Relaxed structures: amorphous Ge47Ga19Se34

A learned potential made each cell by melting and quenching, and DFT then relaxed it at 0 K.

A cell of the glass, with its volume free (Ga18Ge46Se33), relaxed in r2SCAN+rVV10:
97
Lattice="13.3769 0 0 0 13.3769 0 0 0 13.3769" pbc="T T T"
Se 4.185 11.734 0.027
Ge 11.886 4.733 0.093
Ge 2.368 0.268 0.228
Ge 0.424 3.15 0.184
Ge 4.258 4.037 0.183
Ge 7.909 3.041 0.318
Ga 8.324 0.711 0.606
Ge 10.638 0.396 1.406
Se 0.83 10.86 1.712
Se 7.081 12.402 1.892
Se 1.272 6.998 2.017
Ga 3.651 7.664 2.122
Ga 3.137 11.081 2.087
Ge 7.815 4.605 2.317
Ge 11.298 8.056 2.264
Ge 11.494 5.617 2.364
Se 8.84 8.345 2.37
Se 10.827 11.506 2.35
Ge 0.457 2.846 2.622
Ge 4.406 3.511 2.63
Ga 8.61 10.772 2.9
Ge 11.496 2.049 3.136
Ga 0.149 9.015 3.059
Se 4.543 9.591 3.206
Ge 9.969 4.017 3.385
Ge 0.287 5.186 3.421
Ge 6.633 2.811 3.506
Se 4.664 5.818 3.457
Ge 2.519 2.345 3.831
Se 3.126 13.308 3.756
Ga 6.924 0.384 3.924
Ge 12.553 11.865 4.482
Se 7.472 10.3 4.992
Ge 11.331 0.551 5.094
Ge 5.019 13.05 5.338
Se 0.815 9.163 5.363
Se 8.887 0.402 5.67
Ge 10.095 4.82 5.784
Se 10.252 7.243 5.779
Ge 6.154 3.391 5.868
Ge 0.433 5.476 5.855
Ge 4.724 5.454 5.862
Ge 3.662 8.691 6.031
Se 11.005 10.562 6.027
Ga 12.612 7.502 6.237
Ge 1.387 12.163 6.284
Ge 2.696 2.715 6.362
Se 6.076 7.392 6.429
Ge 8.792 11.431 6.545
Ge 3.833 11.238 6.552
Ge 4.807 1.602 6.867
Ge 12.109 3.995 6.875
Ge 2.537 5.158 7.026
Ga 12.324 1.601 7.08
Ge 8.031 4.299 7.119
Se 1.316 1.119 7.55
Ga 11.915 10.495 8.243
Ge 6.938 6.108 8.34
Ge 3.468 8.416 8.472
Se 12.671 8.192 8.63
Se 0.574 11.6 8.673
Ge 7.834 0.714 9.047
Ge 8.182 11.409 9.041
Se 4.26 11.77 8.961
Se 11.021 1.025 9.135
Ge 5.248 0.733 9.152
Se 11.988 4.694 9.213
Ge 2.916 6.199 9.332
Se 8.041 3.374 9.373
Ga 1.516 9.459 9.413
Se 5.113 5.06 9.635
Ga 10.938 6.862 9.9
Ge 8.485 7.122 9.911
Ge 4.93 9.533 10.047
Se 10.395 10.752 10.071
Ga 10.35 3.152 10.221
Ge 7.39 9.324 10.152
Se 2.161 3.471 10.477
Ga 3.551 1.53 10.771
Ga 10.592 12.968 11.116
Se 1.696 13.328 11.261
Ge 0.042 1.871 11.398
Se 8.307 0.121 11.548
Ga 1.37 6.742 11.455
Se 1.433 9.234 11.847
Ge 12.286 6.649 11.97
Ge 8.412 6.04 12.136
Ga 3.844 9.556 12.26
Se 7.782 10.06 12.413
Ge 9.817 3.948 12.483
Ga 6.434 4.674 12.577
Ge 2.096 4.679 12.659
Se 12.131 13.266 12.922
Se 4.517 1.622 13.061
Se 11.465 8.619 13.216
Se 4.607 7.513 13.339
Ga 8.94 8.152 13.256

A cell of the glass, with its volume free (Ga20Ge48Se35), relaxed in r2SCAN+rVV10:
103
Lattice="13.7024 0 0 0 13.7024 0 0 0 13.7024" pbc="T T T"
Ge 5.022 7.842 0.027
Ga 6.755 0.042 0.06
Ge 5.088 3.742 0.193
Ge 9.437 2.427 0.43
Se 2.446 0.012 0.452
Se 5.556 11.636 0.529
Ge 11.86 2.724 0.82
Ga 0.953 8.274 0.82
Ga 6.713 9.45 0.823
Ga 10.744 8.667 1.004
Ge 12.376 5.177 1.308
Ge 6.073 1.855 1.548
Ge 4.876 5.876 1.462
Se 0.901 10.541 1.637
Se 2.343 3.42 1.663
Se 10.327 6.479 2.043
Ga 10.357 12.978 1.967
Ge 12.363 0.678 2.174
Ga 0.983 0.046 2.462
Se 8.194 2.619 2.466
Se 11.142 10.583 2.489
Ge 0.493 6.435 2.596
Ge 2.866 5.539 2.83
Se 6.847 5.966 2.833
Se 7.118 10.008 3.22
Ge 4.492 1.116 3.479
Ge 2.145 1.911 3.466
Se 3.927 8.558 3.709
Ga 1.703 11.864 3.797
Ga 6.183 7.908 4.047
Ga 9.284 10.609 4.044
Se 8.907 13.034 4.02
Se 4.235 12.401 4.23
Se 12.184 1.286 4.524
Ge 13.53 4.863 4.649
Ge 10.288 6.865 4.589
Se 11.086 4.432 4.678
Se 12.435 8.169 4.709
Se 5.974 1.827 5.283
Ge 3.351 4.963 5.258
Se 1.21 10.037 5.33
Ge 1.579 3.253 5.376
Ge 7.851 5.384 5.659
Ge 10.653 13.574 5.683
Ge 3.293 9.011 5.976
Ge 5.59 4.121 6.227
Ge 13.675 6.757 6.182
Ge 0.703 13.059 6.232
Se 9.858 9.822 6.289
Se 6.639 7.515 6.411
Ge 3.176 12.8 6.5
Ge 2.448 6.795 6.669
Se 9.461 1.556 6.98
Ga 10.829 3.618 7.016
Ge 0.822 1.715 7.104
Ga 4.641 0.889 7.21
Ge 11.277 11.66 7.413
Ga 7.829 9.348 7.647
Ge 3.787 10.71 7.737
Se 8.907 4.846 7.982
Se 6.687 13.232 7.963
Ge 0.102 11.599 8.223
Ge 12.867 3.103 8.263
Se 12.57 7.08 8.433
Ge 5.216 3.005 8.475
Ge 6.125 10.909 8.538
Ga 2.308 2.072 8.932
Ge 2.366 5.862 8.931
Ga 10.309 6.406 9.162
Ga 10.193 0.818 9.276
Ge 0.104 5.12 9.258
Ge 1.957 9.937 9.304
Se 9.926 12.148 9.31
Se 9.334 8.64 9.522
Se 5.294 7.43 9.55
Ga 6.467 1.275 9.71
Ge 3.488 3.922 9.907
Ge 13.456 13.225 10.129
Ge 12.273 1.677 10.154
Ge 2.979 7.787 10.264
Se 2.142 0.128 10.441
Se 8.55 1.718 10.76
Se 6.741 10.766 10.856
Ge 10.093 5.762 11.512
Ge 8.484 7.636 11.634
Ge 2.593 10.672 11.643
Ge 0.119 4.912 11.688
Ga 6.127 6.996 11.729
Se 5.284 0.446 11.762
Ge 4.84 11.708 11.884
Se 6.521 4.518 11.979
Ga 8.809 3.775 12.143
Ge 13.103 2.591 12.306
Ge 3.215 3.585 12.323
Se 12.764 12.503 12.35
Ga 1.696 1.621 12.467
Ge 12.08 6.111 12.775
Ge 2.804 8.433 12.814
Ge 2.09 5.698 12.988
Se 12.525 8.491 13.051
Se 8.892 9.44 13.293
Ga 1.171 11.804 13.27
Se 9.222 13.62 13.564

A cell of the glass, with its volume free (Ga18Ge46Se33), relaxed in r2SCAN+rVV10:
97
Lattice="13.4862 0 0 0 13.4862 0 0 0 13.4862" pbc="T T T"
Se 10.022 5.234 0.182
Ge 2.594 5.175 0.344
Se 3.462 7.489 0.283
Ga 6.758 2.591 0.572
Se 5.019 0.782 0.731
Ge 0.269 5.708 0.796
Ge 12.616 2.137 1.038
Se 9.041 1.948 1.069
Se 1.585 2.159 1.167
Se 7.017 7.695 1.479
Ge 6.391 12.346 1.468
Ga 8.759 13.108 1.657
Se 13.387 12.294 1.792
Ge 10.444 8.89 1.979
Ga 12.608 9.986 2.272
Ge 5.974 3.853 2.513
Ge 3.678 4.743 2.556
Ge 9.877 5.049 2.593
Ge 7.572 5.664 2.91
Se 2.766 11.4 3.146
Ge 13.408 5.947 3.177
Ge 5.592 8.646 3.248
Ge 11.85 2.197 3.33
Ge 5.165 11.058 3.314
Ge 2.11 3.026 3.405
Ge 11.206 6.956 3.394
Ge 9.401 2.713 3.498
Ge 9.876 12.389 3.717
Ge 12.177 13.278 3.749
Ge 1.024 9.549 3.77
Ge 3.831 6.818 3.92
Ge 9.76 9.997 4.108
Ge 6.289 2.137 4.327
Ge 13.45 3.743 4.392
Ge 1.465 7.272 4.613
Ge 3.754 1.667 4.68
Ge 7.574 8.887 4.805
Ga 2.561 13.034 5.016
Ge 7.591 6.484 5.237
Ga 5.804 11.59 5.684
Ge 0.207 12.866 5.654
Se 9.489 0.039 5.796
Ge 7.139 0.132 5.776
Ge 11.417 7.277 5.84
Ge 0.033 10.487 5.822
Ge 5.192 6.307 5.857
Se 7.26 3.558 6.055
Ge 11.229 9.706 6.109
Ge 0.102 6.326 6.626
Se 3.385 2.551 7.033
Se 10.848 3.369 6.982
Ge 13.403 3.766 6.975
Ge 9.316 6.733 6.965
Ge 6.739 9.696 6.995
Se 3.782 12.119 6.966
Ge 5.197 4.162 7.059
Se 4.631 8.268 7.264
Se 1.544 9.881 7.59
Se 0.144 0.624 7.69
Se 6.908 0.848 8.052
Ga 4.59 0.532 8.236
Ga 0.296 8.015 8.325
Ge 8.545 8.634 8.318
Ga 10.521 10.052 8.433
Ge 9.854 4.906 8.475
Se 9.978 12.371 9.088
Ge 5.752 4.922 9.264
Ga 12.073 0.09 9.442
Ga 4.651 7.083 9.437
Se 11.8 5.674 9.816
Se 12.413 9.313 9.911
Ge 1.825 11.761 10.012
Se 2.254 6.745 10.078
Ge 8.008 4.956 10.263
Se 10.769 1.939 10.355
Ge 8.049 7.465 10.369
Se 3.726 0.144 10.481
Se 1.146 2.906 10.468
Se 4.748 3.534 10.959
Ga 12.45 3.583 11.092
Se 5.897 8.376 11.106
Se 7.379 1.144 11.317
Ga 11.45 7.607 11.334
Ga 9.423 13.452 11.299
Se 13.383 12.879 11.353
Ga 2.535 4.524 11.463
Se 2.809 10.476 11.851
Ga 1.996 8.308 11.967
Ga 5.608 13.174 11.973
Se 9.372 8.424 12.112
Ge 6.646 4.453 12.391
Se 6.237 11.086 12.941
Ga 5.713 6.758 13.021
Se 13.282 7.844 13.082
Se 10.105 12.157 13.224
Ge 12.122 4.177 13.36
Ga 12.215 13.447 13.429

A cell of the glass, with its volume free (Ga20Ge48Se35), relaxed in r2SCAN+rVV10:
103
Lattice="13.6244 0 0 0 13.6244 0 0 0 13.6244" pbc="T T T"
Se 4.84 6.415 0.05
Se 3.61 12.154 0.105
Se 7.048 13.249 0.078
Se 2.686 2.978 0.359
Ga 7.372 10.974 0.501
Ga 4.077 9.769 0.564
Se 0.118 0.514 0.787
Se 9.738 10.369 0.882
Ga 0.348 9.969 0.992
Ga 4.4 4.361 1.231
Ge 8.081 5.225 1.248
Ge 10.339 4.396 1.271
Ge 11.276 6.664 1.31
Ga 1.678 6.529 1.353
Se 6.525 3.306 1.761
Se 2.335 8.837 1.905
Se 6.145 9.433 1.863
Se 10.419 0.765 2.01
Ge 9.779 8.334 2.338
Se 13.47 3.801 2.477
Ge 13.261 6.296 2.646
Ga 12.44 13.063 2.73
Ga 11.17 2.985 3.041
Ge 7.753 7.029 3.041
Ge 12.893 10.639 3.028
Se 3.182 5.505 3.056
Se 6.188 12.857 3.953
Ga 1.575 3.968 4.099
Ge 10.988 9.57 4.094
Ga 6.201 10.485 4.09
Ge 5.931 3.128 4.223
Se 2.593 12.144 4.271
Ge 9.734 11.661 4.611
Se 12.728 0.817 4.712
Se 2.894 2.061 4.703
Se 8.233 2.282 4.933
Ge 9.31 6.211 4.95
Ga 0.757 10.634 4.963
Ge 10.144 3.902 5.074
Se 5.605 5.644 5.11
Ga 13.265 6.844 5.066
Ga 1.296 0.249 5.307
Se 1.587 8.323 5.449
Se 4.717 9.127 5.365
Se 8.161 9.871 5.474
Ge 11.12 7.715 5.734
Ga 4.639 12.66 5.726
Se 0.916 5.001 6.237
Ga 7.516 6.217 6.612
Ge 10.919 12.276 6.762
Ge 3.401 2.691 7.03
Ge 13.243 11.427 7.01
Ge 4.967 10.695 7.146
Ga 7.28 2.122 7.163
Ge 4.642 4.857 7.208
Se 5.081 1.007 7.309
Ge 10.858 3.181 7.27
Se 1.399 13.265 7.661
Ge 13.233 3.531 7.788
Ge 7.414 10.193 7.828
Ga 10.739 0.808 7.9
Ge 1.764 8.237 7.928
Ge 10.912 8.625 8.007
Se 6.912 4.286 8.181
Ga 1.427 1.966 8.411
Ge 9.814 10.848 8.431
Ge 7.203 7.81 8.476
Se 3.006 10.237 8.467
Se 8.361 0.563 8.612
Ge 13.213 9.471 8.558
Ge 3.297 6.307 8.82
Ge 10.283 4.701 9.164
Ge 9.496 7.079 9.296
Se 12.76 5.252 9.543
Se 12.105 0.866 9.912
Ge 5.169 7.488 10.019
Se 4.853 12.769 10.164
Ga 2.844 4.548 10.612
Se 1.713 2.329 10.773
Ge 12.895 10.452 10.765
Ge 10.493 11.268 10.799
Se 5.089 3.565 10.891
Ge 8.21 1.319 11.049
Se 1.022 12.193 11.07
Ge 9.436 3.558 11.198
Ge 3.425 11.325 11.332
Ge 7.086 12.516 11.328
Ge 10.407 0.039 11.391
Se 1.711 7.847 11.467
Ge 5.92 5.751 11.642
Ge 9.626 7.282 11.712
Ge 3.981 8.907 11.828
Se 6.857 9.946 11.909
Ge 13.072 4.886 12.041
Ge 3.842 1.669 12.175
Ga 9.319 9.618 12.165
Ge 8.201 5.387 12.387
Ge 13.346 8.856 12.548
Ge 11.859 6.93 12.587
Ge 1.849 5.442 12.713
Ge 11.256 3.4 12.834
Ge 11.521 1.003 13.444
Ga 1.112 12.011 13.581

A cell of the glass, with its volume free (Ga18Ge46Se33), relaxed in r2SCAN+rVV10:
97
Lattice="13.3471 0 0 0 13.3471 0 0 0 13.3471" pbc="T T T"
Ge 9.306 2.364 0.023
Ga 2.641 5.475 0.019
Ge 12.7 0.677 0.098
Ge 11.18 4.011 0.246
Ge 5.058 8.938 0.231
Ge 6.147 5.206 0.513
Ga 8.561 7.725 0.732
Se 2.458 11.847 0.783
Ge 12.377 10.229 1.13
Ge 1.659 3.547 1.157
Ge 4.321 6.772 1.203
Se 5.61 2.895 1.376
Se 8.284 5.507 1.535
Ga 10.044 10.791 1.642
Ge 13.255 8.099 1.833
Ge 6.101 10.603 1.912
Ga 7.84 1.994 1.997
Ge 0.626 11.679 2.317
Ge 12.503 0.265 2.542
Ge 11.63 4.854 2.47
Se 8.295 9.337 2.556
Se 2.397 1.862 2.835
Se 11.297 7.165 2.863
Se 0.651 4.77 3.035
Se 10.415 12.603 3.177
Se 7.255 13.191 3.293
Ga 4.583 2.724 3.651
Ge 3.92 7.207 3.725
Se 1.523 8.334 3.721
Se 4.942 9.611 3.99
Se 8.334 3.138 4.127
Ge 10.726 3.591 4.294
Ge 1.51 10.753 4.373
Ge 12.226 1.682 4.519
Ge 5.155 0.447 4.552
Ga 1.035 2.737 4.812
Se 4.282 4.671 4.95
Ga 8.524 0.899 5.186
Se 7.217 6.681 5.28
Ge 3.484 11.988 5.415
Ge 13.096 5.898 5.649
Se 10.457 8.492 5.882
Ga 6.072 8.683 5.933
Se 1.873 0.414 6.147
Ge 10.753 0.859 6.308
Ga 0.037 10.46 6.323
Ge 11.007 4.789 6.371
Se 6.495 0.422 6.593
Ga 9.266 6.515 6.69
Se 1.319 4.241 6.781
Ga 5.834 5.309 6.899
Ge 12.784 8.085 6.866
Se 7.295 10.578 7.048
Se 11.418 11.96 7.139
Ga 9.697 10.241 7.275
Se 7.724 3.765 7.476
Se 2.394 7.34 7.615
Ge 4.311 8.73 7.624
Ge 3.624 11.045 7.821
Ge 11.15 2.802 7.92
Ga 6.218 2.076 8.321
Ga 1.962 1.106 8.477
Ge 0.215 2.797 8.459
Se 3.96 2.751 8.512
Se 1.239 10.871 8.499
Ge 8.491 5.838 8.898
Ge 0.755 8.456 9.072
Ge 6.092 6.04 9.432
Se 9.616 9.376 9.539
Ge 7.212 10.018 9.532
Ga 9.982 3.994 9.766
Ge 5.283 8.312 9.8
Se 7.666 0.971 9.893
Se 11.129 0.119 10.242
Se 11.988 5.557 10.21
Ge 4.081 11.674 10.229
Ga 0.469 3.893 10.649
Ge 6.488 12.211 10.62
Ge 2.379 0.045 10.684
Ga 4.109 3.261 10.913
Se 2.596 5.196 10.895
Ga 10.758 11.129 10.94
Ge 8.226 3.082 11.301
Ge 6.161 4.444 11.415
Ge 1.257 8.67 11.54
Ge 3.754 9.441 11.463
Ge 12.907 10.417 12.056
Se 3.451 1.465 12.285
Se 7.003 8.247 12.329
Ge 0.868 12.428 12.359
Ge 11.695 6.148 12.536
Se 10.366 8.072 12.544
Ge 10.477 0.381 12.573
Ge 13.276 2.94 12.883
Ge 9.29 11.61 12.867
Se 6.934 12.251 12.941
Ge 0.643 6.849 13.194

A cell of the glass, with its volume free (Ga20Ge48Se35), relaxed in r2SCAN+rVV10:
103
Lattice="13.6006 0 0 0 13.6006 0 0 0 13.6006" pbc="T T T"
Ge 4.394 4.53 0.013
Ge 12.937 10.265 0.297
Ge 4.033 11.631 0.31
Se 0.949 12.032 0.319
Se 10.622 6.405 0.35
Se 9.589 13.094 0.473
Se 6.545 11.166 0.637
Ga 8.944 8.309 0.853
Ge 6.655 4.878 1.049
Ge 6.727 7.377 1.224
Ga 10.995 11.33 1.404
Ga 7.324 13.394 1.416
Ge 2.452 8.156 1.533
Ge 3.054 5.756 1.737
Se 12.969 4.204 1.849
Se 2.512 2.094 1.997
Ge 0.059 8.594 1.997
Ga 12.217 6.552 2.303
Se 10.032 9.485 2.697
Se 9.639 2.377 2.752
Ge 4.094 11.53 2.791
Ge 1.572 4.141 2.878
Se 12.244 12.95 2.877
Ge 4.557 2.13 3.323
Ge 6.177 4 3.272
Ge 5.689 8.061 3.342
Ge 3.576 9.265 3.385
Ge 6.52 0.592 3.626
Ge 4.636 5.897 3.631
Ga 11.435 3.753 3.704
Se 2.308 12.723 3.998
Ge 6.307 11.773 4.079
Se 10.679 5.995 4.163
Ga 10.849 0.807 4.27
Se 13.502 9.424 4.364
Ga 8.386 10.292 4.397
Ge 7.843 2.635 4.534
Ge 0.083 11.902 4.563
Se 7.368 8.045 5.107
Se 12.361 2.336 5.359
Ge 1.569 4.157 5.425
Se 2.925 6.324 5.42
Ga 2.213 8.902 5.354
Ge 3.591 2.695 5.528
Se 9.194 13.433 5.677
Ge 9.994 10.246 6.347
Ga 3.146 12.046 6.313
Se 5.606 11.544 6.421
Se 5.428 3.926 6.596
Ge 11.271 5.756 6.79
Ge 3.01 0.79 6.93
Ge 9.061 2.605 6.921
Ge 13.183 12.659 6.92
Ga 6.483 9.284 7.04
Se 11.439 8.262 7.062
Ge 10.802 12.421 7.197
Ge 2.226 10.066 7.451
Ga 4.157 5.797 7.576
Ge 0.445 4.938 7.694
Se 8.836 5.152 7.661
Ge 6.797 1.917 8.107
Ge 0.916 0.788 8.155
Se 8.392 10.259 8.18
Se 5.346 7.747 8.524
Ge 0.228 10.895 8.558
Ge 4.532 1.033 8.725
Se 11.125 2.286 8.932
Ge 13.49 2.882 9.003
Ge 2.55 4.894 9.104
Ge 10.103 8.423 9.201
Ga 10.458 0.006 9.342
Ga 3.564 9.458 9.361
Se 8.009 0.124 9.74
Se 11.813 5.954 9.89
Ga 11.887 10.082 9.903
Ge 1.413 12.696 9.91
Ge 3.938 3.002 10.043
Se 6.405 3.549 9.979
Ga 9.639 4.975 9.966
Se 5.292 10.969 10.171
Ge 3.902 12.894 10.315
Ga 2.258 6.41 11.011
Ge 7.335 8.597 10.984
Se 11.366 12.249 11.136
Ge 2.006 8.827 11.208
Ga 7.666 1.912 11.29
Se 8.036 6.208 11.326
Ge 0.776 2.959 11.477
Se 9.69 3.16 11.833
Se 4.638 6.102 11.771
Ge 13.196 9.071 11.766
Ga 0.037 13.167 11.889
Ga 12.435 6.761 12.1
Ge 8.212 11.764 12.318
Ge 3.156 2.635 12.392
Se 9.345 9.505 12.388
Ge 4.098 0.252 12.592
Se 0.726 5.216 12.596
Se 12.945 1.66 12.833
Ge 5.564 8.177 12.813
Ge 3.397 9.311 13.147
Se 6.327 1.269 13.227
Ga 8.64 4.823 13.248
